Relaxed surfaces of CaSn3Se4 (Pm-3m)

Miller indices refer to the conventional cell with roughly a = 6.0 Å. A slab's termination, or an adsorbate's site, needn't be the most stable one. Unless it was free, the lattice is the bulk crystal's, which may come from another functional.

A (100) slab (3 Ca, 12 Se and 9 Sn atoms), relaxed in r2SCAN+rVV10 with the first 8 atoms held:
24
Lattice="5.9725 0 0 0 5.9725 0 0 0 29.9513" pbc="T T F"
Se 0 0 13.483
Sn 2.986 0 13.483
Sn 0 2.986 13.483
Se 2.986 2.986 13.483
Ca 0 0 16.469
Se 2.986 0 16.469
Se 0 2.986 16.469
Sn 2.986 2.986 16.469
Se 0 0 7.59
Sn 2.986 0 7.575
Sn 0 2.986 7.575
Se 2.986 2.986 7.597
Sn 2.986 2.986 10.321
Ca 0 0 10.445
Se 2.986 0 10.365
Se 0 2.986 10.365
Se 0 0 19.491
Sn 2.986 0 19.604
Sn 0 2.986 19.604
Se 2.986 2.986 19.723
Ca 0 0 22.335
Se 2.986 0 22.448
Se 0 2.986 22.448
Sn 2.986 2.986 22.461

A (110) slab (3 Ca, 12 Se and 9 Sn atoms), relaxed in r2SCAN+rVV10:
24
Lattice="5.9725 0 0 0 8.4464 0 0 0 27.6896" pbc="T T F"
Se 0 2.219 7.604
Sn 2.986 2.245 7.64
Sn 0 0.183 9.322
Se 2.986 0.188 9.441
Se 2.986 4.216 9.569
Ca 0 4.107 9.74
Se 0 1.834 11.533
Sn 2.986 2.043 11.52
Sn 2.986 6.323 11.843
Se 0 6.183 11.854
Sn 0 4.275 13.845
Se 2.986 4.354 13.845
Ca 0 8.37 13.845
Se 2.986 8.381 13.845
Se 0 6.183 15.835
Sn 2.986 6.323 15.847
Se 0 1.834 16.156
Sn 2.986 2.043 16.169
Ca 0 4.107 17.95
Se 2.986 4.216 18.121
Se 2.986 0.188 18.248
Sn 0 0.183 18.367
Sn 2.986 2.245 20.05
Se 0 2.219 20.085

A (310) slab (6 Ca, 24 Se and 18 Sn atoms), relaxed in r2SCAN+rVV10 with the first 20 atoms held:
48
Lattice="5.9725 0 0 0 18.8868 0 0 0 28.2407" pbc="T T F"
Ca 0 1.889 12.232
Se 2.986 1.889 12.232
Sn 0 11.332 12.232
Se 2.986 11.332 12.232
Se 0 8.499 13.176
Sn 2.986 8.499 13.176
Se 0 17.942 13.176
Sn 2.986 17.942 13.176
Sn 0 5.666 14.12
Se 2.986 5.666 14.12
Ca 0 15.109 14.12
Se 2.986 15.109 14.12
Se 0 2.833 15.065
Sn 2.986 2.833 15.065
Se 0 12.276 15.065
Sn 2.986 12.276 15.065
Sn 0 0 16.009
Se 2.986 0 16.009
Ca 0 9.443 16.009
Se 2.986 9.443 16.009
Se 0 15.793 7.508
Sn 2.986 15.826 7.537
Se 2.986 13.22 8.409
Ca 0 13.152 8.597
Se 0 10.341 9.543
Sn 2.986 10.289 9.656
Sn 0 16.848 9.961
Se 2.986 16.9 10.053
Se 2.986 7.572 10.407
Ca 0 7.568 10.5
Sn 2.986 14.273 11.086
Se 0 14.339 11.209
Sn 2.986 4.704 11.534
Se 0 4.756 11.457
Sn 2.986 16.102 16.744
Se 0 16.2 16.772
Sn 2.986 6.548 17.226
Se 0 6.687 17.178
Se 2.986 13.099 17.745
Sn 0 13.061 17.789
Ca 0 3.892 17.858
Se 2.986 3.706 17.965
Sn 2.986 10.468 18.62
Se 0 10.495 18.671
Sn 0 7.265 19.91
Se 2.986 7.258 19.881
Sn 2.986 4.622 20.583
Se 0 4.662 20.585

A (210) slab (4 Ca, 16 Se and 12 Sn atoms), relaxed in r2SCAN+rVV10 with the first 16 atoms held:
32
Lattice="5.9725 0 0 0 13.355 0 0 0 24.3685" pbc="T T F"
Se 0 5.342 10.181
Sn 2.986 5.342 10.181
Sn 0 12.019 10.181
Se 2.986 12.019 10.181
Ca 0 2.671 11.516
Se 2.986 2.671 11.516
Se 0 9.348 11.516
Sn 2.986 9.348 11.516
Se 0 0 12.852
Sn 2.986 0 12.852
Sn 0 6.677 12.852
Se 2.986 6.677 12.852
Se 0 4.006 14.187
Sn 2.986 4.006 14.187
Ca 0 10.684 14.187
Se 2.986 10.684 14.187
Sn 0 4.017 7.725
Se 2.986 4.111 7.713
Se 0 10.71 7.771
Sn 2.986 10.679 7.765
Se 0 1.579 8.835
Sn 2.986 1.618 8.854
Ca 0 8.132 8.95
Se 2.986 8.113 8.858
Se 0 7.919 15.398
Sn 0 0.995 15.512
Se 2.986 1.107 15.496
Sn 2.986 7.777 15.468
Ca 0 5.374 16.589
Sn 2.986 11.966 16.638
Se 0 11.972 16.724
Se 2.986 5.252 16.762
